Relaxed structures: P-3m1 Ag2BaS2(0001) on P-3m1 La2O3(0001)

3 cells of Ag2BaS2(0001) on 4 of La2O3(0001), with [01-10] along [11-20]; the film is strained by +4.1% and +4.1% in the plane and −3.6% along its normal. The learned potential PET-MAD placed the film on the substrate, for up to three pairs of terminations. DFT then relaxed up to 6 Å on each side of the interface, with the rest of the substrate held and the rest of the film rigid, and the same atoms of each slab alone.

The interface (24 Ag, 12 Ba, 24 La, 36 O and 24 S atoms), relaxed in r2SCAN+rVV10:
120
Lattice="7.8482 0 0 -3.9241 6.7967 0 0 0 57.6" pbc="T T F"
O -0.001 2.262 6.68
O 3.923 2.262 6.68
O -1.963 5.66 6.68
O 1.961 5.66 6.68
La 1.959 1.127 7.308
La 5.883 1.127 7.308
La -0.003 4.525 7.308
La 3.921 4.525 7.308
O 0.003 0.007 8.843
O 3.927 0.007 8.843
O -1.959 3.405 8.843
O 1.965 3.405 8.843
La -0.003 2.263 10.337
La 3.921 2.263 10.337
La -1.965 5.662 10.337
La 1.959 5.662 10.337
O 1.964 1.134 11.01
O 5.888 1.134 11.01
O 0.002 4.532 11.01
O 3.926 4.532 11.01
O 0 2.266 12.776
O 3.924 2.266 12.776
O -1.962 5.664 12.776
O 1.962 5.664 12.776
La 1.962 1.133 13.434
La 5.886 1.133 13.434
La 0 4.531 13.434
La 3.924 4.531 13.434
O 0 0 14.925
O 3.924 0 14.925
O -1.962 3.398 14.925
O 1.962 3.398 14.925
La 0 2.266 16.415
La 3.924 2.266 16.415
La -1.962 5.664 16.415
La 1.962 5.664 16.415
O 1.962 1.133 17.074
O 5.886 1.133 17.074
O 0 4.531 17.074
O 3.924 4.531 17.074
O 0 2.266 18.746
O 3.918 2.295 18.929
O -1.984 5.645 18.929
O 1.99 5.656 18.929
La 1.903 1.152 19.517
La 5.931 1.175 19.516
La 0.014 4.472 19.517
La 3.924 4.532 19.594
O -0.078 0.265 20.997
O 1.772 3.201 20.996
O -1.695 3.335 20.997
O 3.925 0.001 21.124
O 3.925 4.532 22.356
La 3.81 2.209 22.464
La -1.854 5.594 22.465
La 1.97 5.794 22.463
La 0 2.267 22.607
O 1.946 1.006 23.219
O 5.783 1.212 23.22
O 0.119 4.584 23.22
Ag 1.338 0.103 25.355
Ag 5.302 2.199 25.354
Ag 1.211 4.513 25.354
S 3.925 4.537 25.719
S 3.925 0.006 26.041
S 0 2.271 25.991
Ba 2.64 2.295 27.759
Ba -1.34 4.546 27.759
Ba 2.625 6.77 27.759
S 1.31 0.015 29.511
S 5.24 2.266 29.511
S 1.299 4.534 29.511
Ag 3.924 0.005 30.371
Ag 0 2.271 30.371
Ag 3.924 4.536 30.371
Ag 1.31 0.004 32.112
Ag 5.234 2.27 32.112
Ag 1.31 4.535 32.112
S 3.927 0.006 32.96
S 0.003 2.271 32.96
S 3.927 4.537 32.96
Ba 6.542 0.005 34.714
Ba 2.618 2.271 34.714
Ba -1.306 4.537 34.714
S 1.31 0.006 36.468
S 5.234 2.271 36.468
S 1.31 4.537 36.468
Ag 3.924 0.005 37.315
Ag 0 2.271 37.315
Ag 3.924 4.536 37.315
Ag 1.31 0.004 39.056
Ag 5.234 2.27 39.056
Ag 1.31 4.535 39.056
S 3.927 0.006 39.904
S 0.003 2.271 39.904
S 3.927 4.537 39.904
Ba 6.542 0.005 41.658
Ba 2.618 2.271 41.658
Ba -1.306 4.537 41.658
S 1.31 0.006 43.412
S 5.234 2.271 43.412
S 1.31 4.537 43.412
Ag 3.924 0.005 44.259
Ag 0 2.271 44.259
Ag 3.924 4.536 44.259
Ag 1.31 0.004 46
Ag 5.234 2.27 46
Ag 1.31 4.535 46
S 3.929 0.003 46.864
S 0.004 2.269 46.864
S 3.929 4.534 46.864
Ba 6.543 0.005 48.628
Ba 2.619 2.27 48.628
Ba -1.305 4.536 48.628
S 1.311 0.004 50.48
S 5.235 2.27 50.48
S 1.311 4.535 50.48
Ag 3.925 0.002 50.902
Ag 0.001 2.267 50.902
Ag 3.925 4.533 50.902

The strained slab of P-3m1 Ag2BaS2(0001) alone (24 Ag, 12 Ba and 24 S atoms), relaxed in r2SCAN+rVV10:
60
Lattice="7.8482 0 0 -3.9241 6.7967 0 0 0 40.32" pbc="T T F"
Ag 1.306 0.007 7.444
Ag 5.23 2.272 7.444
Ag 1.306 4.538 7.444
S 3.925 0.006 7.865
S 0 2.272 7.865
S 3.925 4.537 7.865
Ba 6.539 0.006 9.717
Ba 2.615 2.272 9.717
Ba -1.309 4.537 9.717
S 1.307 0.006 11.481
S 5.231 2.272 11.481
S 1.307 4.537 11.481
Ag 3.917 0.008 12.345
Ag -0.007 2.273 12.345
Ag 3.917 4.539 12.345
Ag 1.303 0.007 14.086
Ag 5.227 2.273 14.086
Ag 1.303 4.538 14.086
S 3.919 0.008 14.934
S -0.005 2.274 14.934
S 3.919 4.54 14.934
Ba 6.535 0.008 16.688
Ba 2.611 2.274 16.688
Ba -1.314 4.539 16.688
S 1.303 0.009 18.442
S 5.227 2.274 18.442
S 1.303 4.54 18.442
Ag 3.917 0.008 19.289
Ag -0.007 2.273 19.289
Ag 3.917 4.539 19.289
Ag 1.303 0.007 21.03
Ag 5.227 2.273 21.03
Ag 1.303 4.538 21.03
S 3.919 0.008 21.878
S -0.005 2.274 21.878
S 3.919 4.54 21.878
Ba 6.535 0.008 23.632
Ba 2.611 2.274 23.632
Ba -1.314 4.539 23.632
S 1.303 0.009 25.386
S 5.227 2.274 25.386
S 1.303 4.54 25.386
Ag 3.917 0.008 26.233
Ag -0.007 2.273 26.233
Ag 3.917 4.539 26.233
Ag 1.303 0.007 27.974
Ag 5.227 2.273 27.974
Ag 1.303 4.538 27.974
S 3.921 0.006 28.838
S -0.003 2.271 28.838
S 3.921 4.537 28.838
Ba 6.536 0.007 30.602
Ba 2.612 2.273 30.602
Ba -1.312 4.539 30.602
S 1.304 0.007 32.453
S 5.228 2.272 32.453
S 1.304 4.538 32.453
Ag 3.917 0.004 32.876
Ag -0.007 2.27 32.876
Ag 3.917 4.536 32.876
